Relaxed structures from a DFT study of these cases:
- bulk tetragonal (P4mm) PbTiO3; stress-free
- bulk cubic perovskite SrVO3; stress-free
- a shorted capacitor of tetragonal (P4mm) PbTiO3 (001) between SrO-ended SrVO3(001) electrodes; 17 cation planes thick, ending in TiO2, cubic perovskite SrVO3 strained to fit the film, abrupt single-domain model

They can include metastable forms, forms that only their symmetry keeps from distorting, and reference structures, such as a clean host or a free molecule. Many lattices were held, and may come from another functional. Learned potentials proposed many of the starting structures, and made any amorphous part.

A periodic stack of film and electrode (36 O, 8 Pb, 4 Sr, 9 Ti and 3 V atoms), relaxed in r2SCAN+rVV10 with its third lattice vector free:
60
Lattice="3.8785 0 0 0 3.8785 0 0 0 47.8355" pbc="T T T"
O 1.939 0 1.69
O 0 1.939 1.69
Ti 1.939 1.939 1.933
O 1.939 1.939 3.753
Pb 0 0 4.051
O 1.939 0 5.76
O 0 1.939 5.76
Ti 1.939 1.939 6.002
O 1.939 1.939 7.822
Pb 0 0 8.12
O 1.939 0 9.828
O 0 1.939 9.828
Ti 1.939 1.939 10.069
O 1.939 1.939 11.889
Pb 0 0 12.187
O 1.939 0 13.894
O 0 1.939 13.894
Ti 1.939 1.939 14.134
O 1.939 1.939 15.954
Pb 0 0 16.252
O 1.939 0 17.958
O 0 1.939 17.958
Ti 1.939 1.939 18.198
O 1.939 1.939 20.019
Pb 0 0 20.316
O 1.939 0 22.019
O 0 1.939 22.019
Ti 1.939 1.939 22.251
O 1.939 1.939 24.081
Pb 0 0 24.356
O 1.939 0 26.075
O 0 1.939 26.075
Ti 1.939 1.939 26.276
O 1.939 1.939 28.127
Pb 0 0 28.352
O 1.939 0 30.15
O 0 1.939 30.15
Ti 1.939 1.939 30.274
O 1.939 1.939 32.117
Sr 0 0 32.255
O 1.939 0 34.057
O 0 1.939 34.057
V 1.939 1.939 34.12
Sr 0 0 36.017
O 1.939 1.939 35.964
O 1.939 0 37.848
O 0 1.939 37.848
V 1.939 1.939 37.875
O 1.939 1.939 39.739
Sr 0 0 39.813
O 1.939 0 41.616
O 0 1.939 41.616
V 1.939 1.939 41.71
O 1.939 1.939 43.458
Sr 0 0 43.715
O 1.939 0 45.428
O 0 1.939 45.428
Ti 1.939 1.939 45.711
O 1.939 1.939 47.524
Pb 0 0 47.811
